Relaxed structures from a DFT study of a free-standing (110) film of 6 cation layers cut from tetragonal (P42/nmc) ZrO2; indexed on a 3.6 × 3.6 × 5.2 Å cell, in-plane lattice relaxed, with areas as cut, bare

They can include metastable forms, forms that only their symmetry keeps from distorting, and reference structures, such as a clean host or a free molecule. Many lattices were held, and may come from another functional. Learned potentials proposed many of the starting structures, and made any amorphous part.

A film (24 O and 12 Zr atoms), relaxed in r2SCAN+rVV10 with the lattice free:
36
Lattice="5.0436 -0.0019 0 -0.0019 5.0834 0 0 0 28.9" pbc="T T F"
O 3.787 1.255 6.989
O 1.253 3.831 6.99
Zr 5.042 2.541 7.924
Zr 2.521 0.001 7.981
O 1.27 1.328 8.932
O 3.771 3.758 8.932
O 3.757 1.208 9.556
O 1.284 3.878 9.557
Zr 0 0.003 10.562
Zr 2.521 2.544 10.594
O 1.311 1.114 11.69
O 3.732 3.973 11.691
O 3.774 1.464 12.031
O 1.27 3.624 12.032
Zr 2.522 0.002 13.117
Zr -0.001 2.545 13.211
O 3.785 1.013 14.449
O 1.263 1.471 14.449
O 3.782 3.617 14.45
O 1.26 4.075 14.451
Zr 2.521 2.545 15.691
Zr 0.001 0.004 15.783
O 3.791 1.465 16.868
O 1.255 3.627 16.87
O 1.211 1.117 17.21
O 3.834 3.975 17.211
Zr 2.522 0.003 18.337
Zr 0 2.546 18.306
O 3.809 1.21 19.344
O 1.232 3.883 19.345
O 1.252 1.332 19.967
O 3.789 3.761 19.968
Zr 0 0.005 20.92
Zr 2.521 2.546 20.979
O 3.776 1.259 21.911
O 1.265 3.835 21.911
